Relaxed structures: amorphous SiO2/HfO2 with an oxide layer of 75% B and 25% Th

Each slab has the added oxide between SiO2 below and HfO2 above. Learned potentials melted, quenched and relaxed it. DFT then relaxed only its middle, for up to 12 steps.

A slab (B6Hf24O109Si24Th2), relaxed in r2SCAN:
165
Lattice="10.5 0 0 0 10.5 0 0 0 29" pbc="T T F"
O 7.487 4.775 5.221
O 4.785 4.361 5.331
O 6.222 2.207 5.494
O 2.153 3.563 5.691
O 9.976 4.324 5.655
O 9.567 6.902 5.687
Si 6.265 3.812 5.78
O 1.538 8.068 5.907
O 0.274 1.742 5.98
Si 8.825 5.439 5.984
O 8.296 1.01 6.147
O 9.984 9.557 6.076
O 6.051 10.086 6.053
Si 0.625 3.317 6.225
Si 3.409 4.463 6.214
O 2.889 5.972 6.235
O 4.306 8.141 6.31
Si 10.488 8.053 6.425
Si 6.728 1.001 6.477
Si 9.77 0.587 6.568
Si 2.859 7.511 6.675
Si 5.507 8.925 7.057
O 6.395 3.799 7.4
O 8.242 5.737 7.471
O 6.797 7.999 7.495
O 3.838 4.085 7.748
O 0.604 3.731 7.779
O 6.477 1.127 8.105
O 0.049 7.833 8.076
O 9.853 0.628 8.175
Si 7.15 6.618 8.288
O 2.609 7.785 8.259
Si 5.287 4.387 8.41
O 4.895 9.647 8.375
O 5.663 5.964 8.476
Si 1.264 8.176 9.088
Si 5.591 0.348 9.226
Si 0.751 3.423 9.35
Si 0.317 0.602 9.48
O 1.335 1.893 9.466
O 1.179 9.734 9.525
O 5.656 3.64 9.771
O 7.653 6.703 9.836
O 4.491 1.339 9.923
O 1.584 4.635 9.996
O 9.852 3.37 10.177
O 1.147 7.241 10.392
O 6.522 10.339 10.449
O 9.806 0.805 10.739
Si 4.942 2.619 10.808
Si 1.893 5.919 10.918
O 3.51 6.146 10.878
Si 6.992 6.67 11.304
Si 9.548 2.294 11.36
O 3.855 3.619 11.46
O 5.89 5.538 11.701
O 6.462 8.115 11.698
O 8.095 2.638 11.908
Si 4.321 5.145 11.856
Si 6.344 9.716 11.946
O 5.841 2.184 12.066
O 8.236 6.358 12.395
O 1.568 5.699 12.495
O 4.831 9.974 12.486
O 0.074 2.424 12.621
B 6.97 2.7 12.691
O 7.523 10.224 12.95
O 2.273 9.379 13.268
O 3.761 5.194 13.394
B 7.875 6.892 13.526
B 2.425 5.569 13.57
Si 3.878 9.288 13.636
O 9.999 9.636 13.737
B 10.015 2.503 13.862
O 6.906 3.217 13.932
O 4.413 7.817 13.979
Si 8.613 10.393 14.183
O 9.095 1.496 14.317
Si 0.997 9.331 14.326
O 7.353 7.493 14.453
O 10.094 3.53 14.706
O 1.988 5.722 14.824
O 0.9 7.835 14.907
O 4.167 10.063 15.061
B 1.117 6.596 15.431
O 1.364 10.444 15.445
O 7.95 10.094 15.601
Th 5.231 3.493 15.715
Hf 8.473 3.072 15.867
Th 5.38 7.916 16.052
O 6.789 1.933 16.308
O 7.313 4.575 16.283
O 3.744 2.043 16.405
O 4.484 5.709 16.388
Hf 2.95 0.224 16.554
O 0.55 6.212 16.581
O 7.129 7.122 16.934
O 3.326 8.871 17.411
Hf 7.604 0.395 17.514
O 9.153 2.29 17.541
O 6.061 9.606 17.834
O 5.561 4.034 18.085
O 2.196 4.205 18.103
O 9.175 9.898 18.123
Hf 7.23 5.644 18.158
O 1.746 0.174 18.322
O 9.203 4.88 18.297
Hf 3.917 5.41 18.303
Hf 0.642 5.68 18.459
O 5.335 6.727 18.842
O 2.529 6.707 18.879
O 7.31 1.77 19.215
O 0.275 7.492 19.212
Hf 2.305 8.672 19.198
B 0.806 0.482 19.262
Hf 9.105 3.144 19.427
O 3.938 1.841 19.477
O 7.739 7.224 19.453
O 0.482 1.768 19.574
Hf 5.897 8.527 19.582
Hf 9.149 8.602 19.586
Hf 5.679 2.81 19.695
Hf 2.308 2.951 19.67
O 7.4 4.254 20.036
O 0.463 4.29 20.069
O 3.927 4.341 20.12
O 4.005 9.284 20.06
O 0.532 9.882 20.079
O 7.436 9.692 20.179
O 2.217 3.178 21.736
O 5.719 3.175 21.734
O 9.214 3.177 21.733
O 2.221 8.428 21.74
O 5.714 8.426 21.733
O 9.216 8.426 21.736
O 2.216 0.456 21.932
O 5.715 0.454 21.933
O 9.216 0.453 21.93
O 2.217 5.706 21.93
O 5.717 5.703 21.928
O 9.217 5.705 21.93
Hf 0.466 4.593 22.218
Hf 3.966 4.591 22.216
Hf 7.466 4.591 22.217
Hf 0.466 9.842 22.221
Hf 3.965 9.841 22.222
Hf 7.464 9.841 22.218
Hf 2.216 1.929 23.32
Hf 5.716 1.929 23.321
Hf 9.215 1.929 23.318
Hf 2.218 7.177 23.322
Hf 5.717 7.178 23.318
Hf 9.217 7.178 23.321
O 0.466 0.783 23.745
O 3.964 0.782 23.747
O 7.466 0.783 23.743
O 0.463 3.225 23.692
O 3.967 3.224 23.692
O 7.466 3.225 23.694
O 0.467 6.032 23.745
O 3.968 6.03 23.743
O 7.467 6.032 23.742
O 0.465 8.474 23.696
O 3.97 8.473 23.698
O 7.464 8.474 23.693

A slab (B6Hf24O109Si24Th2), relaxed in r2SCAN:
165
Lattice="10.5 0 0 0 10.5 0 0 0 29" pbc="T T F"
O 8.751 1.072 5.349
O 0.899 1.515 5.466
O 9.747 3.645 5.556
O 7.981 8.925 5.626
O 6.188 0.344 5.827
O 9.071 6.394 5.833
O 3.649 1.097 5.881
Si 9.928 2.061 5.936
Si 7.746 10.481 6.066
O 7.373 4.471 6.205
Si 8.949 4.845 6.338
Si 2.13 1.106 6.464
Si 8.864 7.868 6.508
O 10.311 8.581 6.587
Si 5.07 1.144 6.679
O 5.533 2.681 6.845
O 1.906 10.106 7.041
Si 6.373 3.944 7.356
O 9.815 1.931 7.566
O 2.064 2.247 7.598
O 8.029 0.079 7.672
O 5.334 5.141 7.697
Si 0.784 9.171 7.724
O 9.45 4.824 7.895
O 8.181 7.773 7.993
O 4.922 0.519 8.179
O 1.421 7.861 8.409
Si 9.256 0.728 8.504
O 7.304 3.575 8.649
O 10.433 10.126 8.736
O 3.167 4.187 8.846
Si 4.35 5.271 8.965
O 3.718 6.763 9.045
Si 2.384 2.801 9.061
Si 8.553 4.47 9.211
Si 7.906 7.381 9.492
Si 2.315 7.348 9.616
O 7.87 5.82 9.741
Si 4.698 0.863 9.755
O 3.388 1.791 9.849
O 8.704 1.249 9.908
O 1.151 3.004 10.055
O 6.049 1.627 10.214
O 6.583 8.036 10.246
O 5.122 5.027 10.386
O 1.568 6.136 10.383
O 9.361 3.918 10.482
O 8.939 8.176 10.497
O 2.308 8.593 10.648
O 4.518 10.164 10.845
Si 7.431 1.298 10.937
Si 0.209 3.485 11.271
Si 7.622 8.659 11.36
O 7.465 10.238 11.574
Si 4.838 5.082 11.985
Si 1.79 5.978 11.994
Si 1.57 8.869 12.094
O 7.849 2.093 12.223
O 0.826 4.683 12.242
O 3.377 5.746 12.236
O 0.217 9.704 12.18
O 0.075 2.411 12.461
Si 4.229 10.133 12.453
O 4.873 3.591 12.574
O 6.006 5.944 12.74
O 1.351 7.359 12.714
O 7.705 7.97 12.803
O 2.727 9.73 12.856
O 4.639 1.062 13.069
Th 9.354 0.661 13.204
O 5.186 9.023 13.196
Si 4.149 2.537 13.562
O 2.578 2.685 13.588
Si 6.937 6.848 13.671
Hf 0.903 3.426 14.437
O 8.115 6.075 14.518
B 5.518 8.891 14.524
O 1.772 5.272 14.647
O 9.442 4.08 14.662
B 8.255 4.643 14.812
O 6.171 7.696 14.873
O 7.751 1.087 15.008
O 10.38 1.314 15.045
O 4.154 5.253 14.991
O 4.847 2.603 15.069
B 2.909 5.846 15.056
O 7.098 4.122 15.306
O 9.121 9.215 15.354
O 5.335 9.847 15.456
O 2.934 7.167 15.573
Hf 6.066 1.121 15.919
O 1.632 3.068 16.222
Hf 5.361 4.347 16.236
Hf 9.197 0.382 16.407
Th 8.778 7.437 16.715
B 2.664 7.589 16.814
O 7.297 0.464 17.431
O 3.051 0.459 17.522
O 5.732 2.6 17.454
O 6.65 5.701 17.527
O 9.892 5.749 17.468
O 1.472 7.364 17.467
O 4.09 5.44 17.642
O 3.611 8.25 17.599
O 10.493 1.192 17.836
Hf 1.859 2.082 17.834
O 9.623 9.209 17.905
O 7.074 8.318 18.076
Hf 5.324 7.288 18.199
O 3.668 2.721 18.593
B 5.089 2.439 18.768
B 1.546 7.514 18.845
O 1.516 3.828 19.048
O 8.704 3.639 19.105
Hf 3.338 9.964 19.139
Hf 10.238 4.875 19.172
Hf 6.867 10.119 19.186
Hf 3.497 4.589 19.319
Hf 7.143 4.774 19.331
Hf 10.454 10.322 19.308
O 1.576 8.789 19.373
O 5.117 9.001 19.443
O 5.289 1.106 19.454
O 5.443 3.599 19.61
O 1.617 6.402 19.647
O 8.625 0.513 19.82
O 1.738 0.86 19.769
O 5.174 6.196 19.822
O 8.621 6.169 19.805
O 3.42 5.009 21.408
O 6.921 5.011 21.406
O 10.428 5.017 21.41
O 3.421 10.261 21.403
O 6.925 10.26 21.404
O 10.42 10.266 21.405
O 3.422 2.287 21.6
O 6.924 2.287 21.599
O 10.423 2.294 21.596
O 3.423 7.536 21.602
O 6.924 7.537 21.6
O 10.425 7.542 21.599
Hf 1.671 1.176 21.886
Hf 5.172 1.174 21.887
Hf 8.675 1.174 21.889
Hf 1.673 6.424 21.894
Hf 5.173 6.423 21.891
Hf 8.675 6.425 21.89
Hf 3.422 3.759 22.991
Hf 6.924 3.758 22.989
Hf 10.424 3.76 22.991
Hf 3.424 9.01 22.988
Hf 6.925 9.009 22.989
Hf 10.424 9.012 22.989
O 1.671 2.61 23.415
O 5.173 2.61 23.414
O 8.675 2.611 23.417
O 1.673 5.053 23.37
O 5.171 5.051 23.363
O 8.67 5.052 23.361
O 1.673 7.864 23.418
O 5.174 7.861 23.414
O 8.675 7.861 23.417
O 1.671 10.304 23.358
O 5.173 10.302 23.36
O 8.671 10.303 23.364

A slab (B6Hf24O109Si24Th2), relaxed in r2SCAN:
165
Lattice="10.5 0 0 0 10.5 0 0 0 30" pbc="T T F"
O 8.5 3.417 5.422
O 6.526 1.433 5.94
Si 7.221 2.867 6.342
O 3.839 0.305 6.51
O 5.876 3.805 6.555
Si 9.366 3.855 6.812
Si 5.399 0.698 6.907
O 0.466 3.497 7.032
O 9.153 5.465 6.964
O 6.089 9.77 7.174
O 1.533 9.385 7.361
Si 2.679 0.043 7.658
O 8.234 2.994 7.694
O 3.312 3.668 7.655
O 7.688 7.738 7.752
O 1.906 1.447 7.89
Si 4.943 3.433 7.865
Si 1.785 3.06 7.957
O 5.182 1.82 8.097
Si 8.811 6.591 8.085
O 10.291 7.312 8.277
Si 6.584 8.789 8.342
Si 1.046 8.331 8.54
O 5.672 4.279 9.045
O 2.461 7.602 8.983
O 5.242 8.067 8.964
O 3.459 9.999 9.004
O 8.081 5.749 9.282
O 7.314 9.8 9.391
O 1.367 3.552 9.453
Si 3.756 8.474 9.536
O 0.505 9.265 9.754
Si 6.734 5.061 10.035
O 5.956 6.238 10.921
Si 1.164 3.561 11.017
Si 7.703 9.574 10.963
O 7.09 3.875 11.09
O 3.978 8.144 11.109
O 9.02 8.696 11.211
O 0.605 2.064 11.273
Si 0.126 8.82 11.28
O 0.171 4.74 11.506
O 6.487 8.76 11.628
O 8.008 0.448 11.731
O 2.631 3.728 11.694
Si 5.416 7.57 11.679
O 0.535 7.341 11.826
O 0.821 9.984 12.182
O 4.968 2.563 12.285
Si 0.877 1.079 12.522
Si 6.431 3.334 12.49
Si 10.383 5.99 12.515
Si 3.417 2.814 12.775
O 8.844 6.162 12.964
O 2.374 1.544 13.067
Si 8.424 1.042 13.183
O 7.503 2.362 13.247
O 5.128 7.424 13.303
O 10.019 1.318 13.396
O 6.316 4.6 13.466
O 0.646 5.616 13.919
O 2.628 7.151 13.983
O 3.587 3.713 14.089
Si 3.927 8.055 14.2
O 3.782 9.688 14.245
O 8.045 0.007 14.403
Th 7.604 5.741 14.761
Si 1.662 6.287 14.956
O 8.871 3.981 15.338
Si 3.835 4.386 15.507
O 4.988 5.503 15.619
B 8.452 0.305 15.683
B 8.32 2.853 15.792
O 8.867 1.602 15.95
O 2.437 5.181 15.888
O 4.026 8.077 15.887
Si 3.731 9.808 15.921
O 0.957 7.175 16.105
O 9.154 7.54 16.069
O 6.924 7.847 16.17
O 6.99 2.963 16.254
O 3.809 3.133 16.536
O 2.306 10.193 16.526
B 10.2 6.838 16.598
O 8.504 9.863 16.684
O 4.976 10.405 16.713
B 8.14 8.301 16.828
Hf 5.35 7.009 17.121
O 10.031 5.776 17.403
B 4.215 2.345 17.544
B 6.722 2.817 17.557
O 6.48 5.462 17.763
O 5.537 2.248 17.935
O 3.436 1.499 18.295
O 8.268 8.21 18.277
O 0.021 0.98 18.519
O 3.974 6.431 18.534
Hf 1.793 10.473 18.485
O 7.557 3.111 18.612
O 5.783 8.323 18.621
O 0.422 8.948 18.748
O 0.092 3.604 18.772
Th 1.786 5.095 18.763
Hf 5.244 10.37 18.781
O 3.455 9.373 18.937
Hf 9.078 10.102 18.894
O 7.194 0.341 19.047
Hf 8.902 4.875 19.027
O 3.772 3.946 19.104
Hf 5.473 5.129 19.51
O 10.263 6.018 19.895
O 7.514 5.931 20.002
Hf 7.053 7.852 20.243
O 1.923 1.192 20.252
Hf 0.137 2.289 20.307
O 2.112 6.638 20.277
Hf 3.736 7.884 20.309
O 5.216 1.214 20.379
Hf 3.554 2.405 20.4
Hf 0.387 7.818 20.443
Hf 7.205 2.024 20.453
O 9.011 1.044 20.566
O 8.931 8.818 20.693
O 5.643 3.642 20.847
O 8.875 3.626 20.761
O 1.839 3.715 20.801
O 5.292 6.607 20.762
O 1.968 9.012 20.933
O 5.463 9.148 20.854
O 0.187 2.571 22.488
O 3.684 2.563 22.49
O 7.181 2.567 22.492
O 0.185 7.821 22.489
O 3.686 7.815 22.481
O 7.186 7.819 22.485
O 0.184 5.098 22.686
O 3.685 5.089 22.677
O 7.187 5.094 22.68
O 0.187 10.347 22.675
O 3.687 10.342 22.683
O 7.188 10.346 22.678
Hf 1.932 3.979 22.972
Hf 5.435 3.974 22.971
Hf 8.936 3.981 22.973
Hf 1.936 9.229 22.967
Hf 5.437 9.228 22.967
Hf 8.937 9.23 22.968
Hf 0.187 1.314 24.07
Hf 3.686 1.312 24.074
Hf 7.187 1.312 24.073
Hf 0.186 6.568 24.074
Hf 3.687 6.562 24.065
Hf 7.187 6.565 24.068
O 1.932 2.606 24.446
O 5.431 2.607 24.45
O 8.938 2.606 24.444
O 1.938 7.858 24.44
O 5.435 7.857 24.439
O 8.935 7.859 24.441
O 1.935 0.164 24.496
O 5.439 0.165 24.495
O 8.937 0.164 24.496
O 1.938 5.417 24.497
O 5.436 5.416 24.491
O 8.934 5.417 24.502

A slab (B6Hf24O109Si24Th2), relaxed in r2SCAN:
165
Lattice="10.5 0 0 0 10.5 0 0 0 29" pbc="T T F"
O 1.021 2.878 5.345
O 8.848 3.365 5.325
O 9.662 0.844 5.475
O 3.728 3.622 5.51
O 1.872 5.429 5.532
O 8.934 8.699 5.472
O 8.555 5.945 5.554
O 5.6 1.878 5.813
O 6.349 4.383 5.807
Si 10.038 2.383 5.865
Si 2.183 3.877 5.94
Si 7.954 4.515 6.071
O 3.03 7.819 6.159
Si 8.817 10.15 6.207
Si 5.149 3.364 6.258
Si 9.135 7.288 6.274
O 4.617 9.996 6.327
O 7.244 10.468 6.324
Si 1.817 6.752 6.487
O 0.26 7.228 6.451
Si 5.798 0.552 6.704
Si 4.233 8.568 6.994
O 5.679 7.827 7.189
O 10.024 2.492 7.493
O 2.139 3.711 7.561
O 8.223 7.359 7.633
O 8.171 4.303 7.686
O 9.385 9.998 7.708
O 4.959 3.397 7.886
O 2.187 6.271 7.998
O 5.723 0.973 8.286
Si 9.48 3.697 8.434
Si 6.803 7.678 8.358
O 0.044 4.913 8.537
O 3.749 8.803 8.508
O 1.15 9.013 8.506
Si 1.66 4.864 8.593
Si 10.202 9.527 8.989
Si 5.344 2.378 9.105
O 6.942 9.122 9.082
Si 2.483 8.987 9.44
O 6.244 6.684 9.496
O 10.486 0.439 9.784
O 9.126 2.801 9.761
O 9.319 8.633 10.021
O 4.129 2.002 10.112
O 6.385 3.185 10.121
O 2.176 4.588 10.093
O 2.789 10.331 10.241
Si 7.837 9.25 10.423
Si 9.376 1.344 10.514
O 2.302 7.797 10.491
O 8.077 0.338 10.73
Si 3.806 0.742 11.083
Si 6.09 6.952 11.102
O 7.103 8.215 11.483
O 5.226 0.077 11.594
Si 6.615 3.895 11.583
Si 1.796 4.648 11.678
O 6.528 5.512 11.678
O 4.595 7.268 11.651
O 0.205 4.351 11.811
Si 2.978 7.42 11.905
O 9.921 1.807 11.961
O 8.063 3.588 12.264
O 2.205 6.069 12.3
O 3.028 1.003 12.467
Si 9.661 3.313 12.513
O 2.709 3.589 12.505
O 5.455 3.34 12.599
B 5.667 0.058 12.916
O 2.649 8.535 13.021
O 6.663 0.826 13.395
Si 4.032 3.571 13.431
O 4.942 9.792 13.854
Hf 2.75 10.249 13.934
O 9.982 3.32 14.082
O 4.144 5.044 14.131
O 4.176 2.368 14.516
O 1.07 0.539 14.733
B 5.202 5.39 14.956
Th 6.328 2.218 15.088
O 5.351 6.726 15.26
O 6.038 4.402 15.397
O 0.766 8.788 15.412
Hf 5.169 8.637 15.611
O 1.689 6.579 15.716
O 9.546 0.007 15.842
B 0.433 10.146 15.783
Th 0.058 2.311 15.88
O 3.425 9.78 15.851
B 1.323 7.815 16.126
O 6.843 9.45 16.082
O 8.253 2.866 16.271
O 2.19 2.789 16.529
O 1.058 0.109 17.107
Hf 8.285 9.79 17.407
O 0.448 4.53 17.491
Hf 2.037 5.765 17.494
O 1.694 7.992 17.532
O 6.34 1.446 17.634
O 4.485 8.388 17.612
B 2.389 2.227 17.715
O 3.781 4.932 17.746
O 9.466 8.265 17.732
Hf 2.869 9.794 17.842
O 3.481 1.326 17.94
O 9.124 1.137 18.079
Hf 7.874 2.737 18.188
O 8.312 4.852 18.339
O 1.462 2.327 18.748
O 6.925 9.363 18.907
B 7.881 5.95 19.032
O 6.589 6.335 19.108
Hf 5.053 1.484 19.26
Hf 4.929 4.802 19.332
Hf 10.21 4.761 19.285
O 1.083 6.284 19.302
Hf 0.181 8.232 19.265
Hf 0.161 0.939 19.392
O 6.329 3.246 19.375
Hf 5.45 8.239 19.364
O 1.484 9.813 19.467
O 4.238 10.008 19.685
O 9.383 2.927 19.792
O 8.971 6.487 19.775
O 3.924 3.046 19.877
O 4.101 6.558 19.897
O 9.435 9.845 19.867
O 5.205 1.232 21.482
O 10.452 1.229 21.462
O 5.202 4.73 21.481
O 10.452 4.724 21.466
O 5.205 8.226 21.48
O 10.452 8.23 21.464
O 2.676 1.228 21.669
O 7.923 1.225 21.666
O 2.678 4.724 21.672
O 7.923 4.727 21.659
O 2.679 8.229 21.671
O 7.924 8.225 21.656
Hf 9.041 2.977 21.944
Hf 9.043 6.476 21.944
Hf 9.041 9.976 21.943
Hf 3.794 2.976 21.967
Hf 3.795 6.478 21.964
Hf 3.793 9.979 21.963
Hf 1.2 1.226 23.052
Hf 6.459 1.224 23.063
Hf 1.204 4.723 23.054
Hf 6.46 4.726 23.061
Hf 1.204 8.227 23.052
Hf 6.461 8.223 23.059
O 5.165 2.98 23.441
O 10.409 2.975 23.419
O 5.164 6.477 23.44
O 10.411 6.477 23.418
O 5.164 9.979 23.435
O 10.408 9.982 23.417
O 2.352 2.973 23.488
O 7.608 2.977 23.477
O 2.35 6.476 23.481
O 7.608 6.476 23.475
O 2.349 9.976 23.485
O 7.607 9.97 23.477

A slab (B6Hf24O109Si24Th2), relaxed in r2SCAN:
165
Lattice="10.5 0 0 0 10.5 0 0 0 29" pbc="T T F"
O 0.058 4.29 5.27
O 0.013 8.662 5.262
O 8.322 10.027 5.341
O 9.067 2.102 5.378
O 1.52 6.485 5.513
O 8.272 7.332 5.536
O 2.605 4.09 5.635
O 2.578 8.879 5.602
O 6.614 1.457 5.66
O 8.034 4.657 5.732
Si 9.26 3.594 5.939
Si 9.034 8.709 5.911
Si 8.101 0.973 6.015
Si 1.323 4.971 6.01
Si 1.286 8.006 5.99
O 4.821 10.1 6.025
O 4.25 2.17 6.119
O 4.728 7.453 6.156
Si 5.319 1.043 6.515
Si 3.852 3.66 6.547
O 4.949 4.838 6.457
Si 8.076 6.075 6.539
Si 3.943 8.838 6.452
Si 5.199 6.271 7.162
O 6.773 6.34 7.423
O 9.126 8.83 7.536
O 8.233 0.871 7.637
O 9.481 3.463 7.556
O 1.112 4.947 7.638
O 9.29 6.03 7.621
O 1.049 8.034 7.603
O 3.565 8.89 8.031
O 5.707 0.946 8.105
O 3.523 3.583 8.107
Si 10.117 4.784 8.26
Si 10.39 8.672 8.539
O 4.507 6.543 8.609
Si 7.152 0.854 8.856
O 1.491 1.993 8.884
O 0.204 10.151 9.103
Si 2.799 2.872 9.332
Si 3.997 7.965 9.282
O 7.367 9.929 9.654
O 10.323 4.907 9.822
O 10.21 7.639 9.777
Si 0.619 1.006 9.86
O 7.338 1.929 10.033
O 3.788 1.794 10.072
O 5.277 8.494 10.072
O 2.763 8.131 10.316
O 9.866 1.782 10.511
O 2.461 3.923 10.531
Si 10.484 6.29 10.661
Si 6.614 9.019 10.755
O 1.637 0.613 11.053
Si 8.448 2.101 11.242
O 7.444 7.756 11.307
Si 3.117 1.126 11.387
O 1.378 6.45 11.468
O 9.339 6.093 11.731
O 8.128 3.555 11.812
Si 2.103 7.869 11.786
O 3.968 10.414 11.92
Si 2.977 3.906 12.079
O 6.242 9.846 12.106
O 4.414 4.554 12.307
O 0.975 8.877 12.385
O 3.01 2.282 12.541
Si 8.377 7.123 12.47
O 8.236 1.146 12.561
B 5.022 9.975 12.654
O 3.303 7.877 12.875
B 10.283 9.189 13
O 1.828 4.404 13.086
Th 6.448 3.987 13.191
O 9.272 8.271 13.164
O 10.029 10.438 13.474
O 7.667 6.171 13.569
B 8.767 0.508 13.664
O 5.448 2.156 13.719
O 4.707 9.531 13.921
B 3.663 8.601 13.999
Si 1.616 4.898 14.599
O 0.157 5.549 14.721
O 8.121 0.485 14.875
O 2.967 5.804 14.961
Th 3.751 1.923 15.086
O 7.567 4.154 15.232
O 3.098 8.44 15.187
Hf 8.763 5.809 15.433
O 4.773 4.244 15.493
B 4.214 5.511 15.495
O 2.177 0.481 15.564
O 1.804 3.63 15.628
O 7.947 7.562 15.74
O 4.917 6.555 16.055
O 5.657 1.777 16.458
Hf 7.263 0.52 16.665
Hf 6.369 3.709 16.948
Hf 3.119 7.652 16.935
O 1.133 8.075 17.122
O 10.025 6.254 17.173
Hf 6.667 7.426 17.167
O 6.146 9.391 17.183
O 7.584 5.459 17.383
Hf 1.804 0.411 17.457
O 7.853 2.393 17.456
O 2.65 5.653 17.535
O 0.388 1.891 17.621
O 2.924 2.043 17.579
Hf 1.599 3.619 17.674
B 0.309 7.203 17.74
O 3.344 9.538 17.846
O 8.832 0.073 17.966
O 10.221 4.065 18.515
O 5.295 4.324 18.482
O 4.84 7.389 18.47
O 8.033 7.74 18.633
Hf 9.27 2.241 18.814
Hf 8.958 5.676 19.015
O 0.031 7.358 19.122
Hf 4.904 9.411 19.127
Hf 3.831 5.551 19.19
Hf 9.518 9.183 19.19
O 0.807 10.245 19.342
O 6.217 0.306 19.425
O 2.482 4.001 19.516
O 7.862 4.006 19.756
O 2.679 6.943 20.015
O 8.506 1.365 20.502
O 0.44 2.034 20.66
O 3.551 9.86 20.658
O 0.142 5.257 20.851
O 8.418 6.311 20.902
O 5.001 5.525 21.018
O 8.59 9.141 20.957
O 5.905 8.899 21.099
Hf 1.794 0.348 21.299
Hf 1.509 3.694 21.264
Hf 6.493 4.006 21.285
Hf 6.935 0.245 21.367
O 5.798 2.084 21.439
Hf 1.401 6.955 21.521
O 0.943 8.924 21.635
O 2.821 2.244 21.791
Hf 7.072 7.428 22.046
Hf 9.492 1.93 22.209
O 8.126 3.425 22.331
O 2.437 5.15 22.27
Hf 9.281 5.237 22.427
Hf 4.28 9.065 22.502
O 7.003 5.501 22.733
O 2.984 7.478 22.728
Hf 9.665 9.208 22.668
O 0.313 0.48 22.82
Hf 4.291 5.738 22.833
O 8.315 0.386 22.875
Hf 4.407 1.835 22.872
O 0.089 3.618 22.852
O 10.364 6.897 22.912
O 3.086 0.127 23.032
O 5.599 0.145 22.992
O 4.738 3.785 23.347
O 5.369 7.451 23.266
O 8.131 8.186 23.439

A slab (B6Hf24O109Si24Th2), relaxed in r2SCAN:
165
Lattice="10.5 0 0 0 10.5 0 0 0 29" pbc="T T F"
O 4.976 3.59 5.354
O 7.311 4.863 5.406
O 5.118 6.359 5.415
O 6.064 8.851 5.467
O 5.819 0.955 5.556
O 8.28 0.032 5.687
O 0.345 1.408 5.733
O 8.697 2.614 5.66
O 3.318 1.573 5.833
Si 5.746 4.946 5.871
Si 4.845 2.131 6.106
Si 5.002 7.804 6.144
O 3.46 8.271 6.07
Si 6.719 10.214 6.091
Si 9.296 1.217 6.237
Si 8.514 4.124 6.218
O 9.864 5.05 6.164
Si 1.825 1.175 6.411
O 1.703 10.051 6.416
O 1.164 7.209 6.622
Si 2.095 8.552 6.896
Si 0.31 5.913 7.196
O 5.679 4.941 7.503
O 5.481 2.404 7.616
O 1.847 2.175 7.699
O 7.958 3.794 7.715
O 5.318 7.782 7.744
O 6.62 9.999 7.729
O 9.252 0.925 7.866
O 1.253 4.799 7.928
Si 6.4 3.652 8.187
O 9.771 6.56 8.221
O 2.117 8.838 8.495
Si 1.799 3.466 8.677
Si 5.643 9.071 8.678
O 8.858 8.914 8.895
O 4.357 10.012 8.996
Si 9.337 10.472 9.158
Si 9.483 7.518 9.468
O 3.094 3.851 9.553
O 0.407 10.41 9.572
O 0.611 2.993 9.7
O 6.32 3.743 9.791
Si 1.308 9.104 9.834
O 0.399 7.817 10.178
O 6.17 9.121 10.227
O 8.588 0.586 10.456
O 5.96 1.322 10.506
Si 5.158 10.434 10.469
O 8.625 6.714 10.588
Si 5.922 2.834 11.072
O 2.26 9.317 11.063
Si 3.202 4.021 11.178
Si 0.338 3.168 11.273
O 9.78 4.387 11.411
O 4.426 3.093 11.636
O 3.534 5.542 11.592
Si 9.051 5.752 11.815
O 1.805 3.571 11.883
O 4.357 10.45 11.868
Si 9.202 0.603 11.97
O 10.238 1.872 12.015
O 6.905 3.215 12.294
Si 3.24 9.367 12.301
O 9.896 9.717 12.384
O 4.017 7.982 12.484
O 7.71 5.441 12.662
O 10.182 6.527 12.759
Si 3.553 6.494 12.907
O 7.979 0.81 13.045
B 7.232 4.218 13.162
O 1.958 6.714 13.287
B 0.825 5.939 13.389
O 2.344 9.779 13.579
O 4.575 6.027 14.044
O 0.731 4.92 14.227
O 7.76 8.223 14.332
Th 9.908 8.572 14.293
B 2.145 0.338 14.437
B 7.737 0.549 14.359
O 7.105 4.17 14.503
O 0.805 0.593 14.679
O 6.551 0.673 14.947
O 3.165 0.992 14.998
O 9.49 2.684 15.144
O 8.884 0.169 15.183
Th 6.333 6.832 15.197
Si 10.082 1.27 15.513
O 4.764 8.792 15.463
O 9.719 6.823 15.601
Hf 4.822 0.429 15.92
Hf 0.589 5.543 16.163
Hf 8.07 3.685 16.287
O 1.469 8.447 16.302
O 2.701 6.014 16.4
O 1.848 3.925 16.929
O 6.964 5.266 16.872
Hf 3.509 8.014 16.853
B 2.958 4.807 17.031
O 0.077 1.238 17.088
O 5.029 1.946 17.148
O 9.773 4.344 17.229
O 5.171 6.995 17.354
O 3.908 9.992 17.523
O 7.772 2.312 17.595
O 3.988 4.483 17.779
O 0.582 6.377 18.04
O 9.473 9.729 18.116
Hf 0.696 8.379 18.156
Hf 0.797 2.897 18.334
B 10.318 0.372 18.352
O 8.07 7.075 18.43
Hf 6.293 5.937 18.724
Hf 4.387 2.715 18.822
O 2.638 8.275 18.804
O 1.108 10.337 18.817
O 2.481 2.002 18.893
Hf 9.473 5.795 19.18
O 9.957 1.433 19.303
Hf 3.136 10.258 19.316
O 7.956 4.471 19.355
Hf 8.002 2.276 19.532
O 7.477 0.378 19.584
Hf 7.992 8.954 19.584
O 4.788 0.849 19.734
O 0.228 4.164 19.728
O 5.497 4.162 19.72
O 6.203 7.812 19.79
O 10.028 7.805 19.824
O 9.166 9.522 21.349
O 3.917 2.513 21.358
O 9.168 2.509 21.358
O 3.92 6.006 21.353
O 9.167 6.011 21.353
O 3.917 9.523 21.35
O 6.443 2.508 21.547
O 1.19 9.513 21.547
O 1.193 2.512 21.557
O 1.19 6.009 21.55
O 6.441 6.004 21.554
O 6.44 9.508 21.55
Hf 0.074 0.761 21.842
Hf 5.324 0.759 21.839
Hf 0.076 4.258 21.845
Hf 5.324 4.255 21.844
Hf 0.077 7.761 21.837
Hf 5.33 7.757 21.84
Hf 2.661 2.51 22.944
Hf 7.908 2.506 22.94
Hf 2.662 6.009 22.936
Hf 7.912 6.005 22.939
Hf 2.661 9.513 22.934
Hf 7.913 9.51 22.936
O 3.95 0.761 23.312
O 9.199 0.758 23.314
O 3.952 4.26 23.317
O 9.2 4.26 23.313
O 3.954 7.762 23.306
O 9.204 7.762 23.306
O 1.508 0.758 23.368
O 6.757 0.759 23.365
O 1.512 4.263 23.371
O 6.76 4.254 23.369
O 1.515 7.761 23.359
O 6.765 7.756 23.365
